Relaxed structures: Im-3m Ta(100) on Pnnm CuSe2(010)

10 cells of Ta(100) on 6 of CuSe2(010), with [02-1] along [001]; the film is strained by +1.9% and +1.5% in the plane and −2.3% along its normal. The learned potential PET-MAD placed the film on the substrate, for up to three pairs of terminations. DFT then relaxed up to 6 Å on each side of the interface, with the rest of the substrate held and the rest of the film rigid, and the same atoms of each slab alone.

The strained slab of Im-3m Ta(100) alone (Ta70), relaxed in r2SCAN+rVV10:
70
Lattice="7.4743 0 0 0 15.018 0 0 0 22.4" pbc="T T F"
Ta 2.192 1.393 6.52
Ta 6.678 2.894 6.52
Ta 3.687 4.396 6.52
Ta 0.698 5.898 6.52
Ta 5.182 7.4 6.52
Ta 2.193 8.901 6.52
Ta 6.677 10.404 6.52
Ta 3.688 11.905 6.52
Ta 0.698 13.407 6.52
Ta 5.183 14.909 6.52
Ta 7.425 0.642 7.909
Ta 4.436 2.143 7.909
Ta 1.446 3.645 7.909
Ta 5.93 5.147 7.909
Ta 2.941 6.649 7.909
Ta 7.425 8.151 7.909
Ta 4.436 9.652 7.909
Ta 1.446 11.154 7.909
Ta 5.931 12.656 7.91
Ta 2.941 14.158 7.909
Ta 2.194 1.393 9.538
Ta 6.679 2.894 9.538
Ta 3.689 4.396 9.538
Ta 0.699 5.898 9.538
Ta 5.184 7.4 9.538
Ta 2.194 8.902 9.538
Ta 6.679 10.403 9.538
Ta 3.689 11.905 9.538
Ta 0.7 13.407 9.538
Ta 5.184 14.909 9.538
Ta 7.427 0.642 11.197
Ta 4.437 2.143 11.197
Ta 1.447 3.645 11.197
Ta 5.932 5.147 11.197
Ta 2.942 6.649 11.197
Ta 7.427 8.151 11.197
Ta 4.437 9.652 11.197
Ta 1.447 11.154 11.197
Ta 5.932 12.656 11.197
Ta 2.942 14.158 11.197
Ta 2.194 1.392 12.835
Ta 6.679 2.894 12.835
Ta 3.689 4.395 12.835
Ta 0.7 5.897 12.835
Ta 5.184 7.399 12.835
Ta 2.194 8.901 12.835
Ta 6.679 10.403 12.835
Ta 3.689 11.904 12.835
Ta 0.7 13.406 12.835
Ta 5.184 14.908 12.835
Ta 7.422 0.639 14.482
Ta 4.433 2.141 14.482
Ta 1.443 3.643 14.482
Ta 5.927 5.144 14.482
Ta 2.938 6.646 14.482
Ta 7.422 8.148 14.482
Ta 4.433 9.65 14.482
Ta 1.443 11.151 14.482
Ta 5.927 12.653 14.482
Ta 2.938 14.155 14.482
Ta 2.189 1.389 15.876
Ta 6.673 2.891 15.876
Ta 3.684 4.393 15.876
Ta 0.694 5.895 15.876
Ta 5.179 7.397 15.876
Ta 2.189 8.898 15.876
Ta 6.673 10.4 15.876
Ta 3.684 11.902 15.876
Ta 0.694 13.404 15.876
Ta 5.179 14.906 15.876
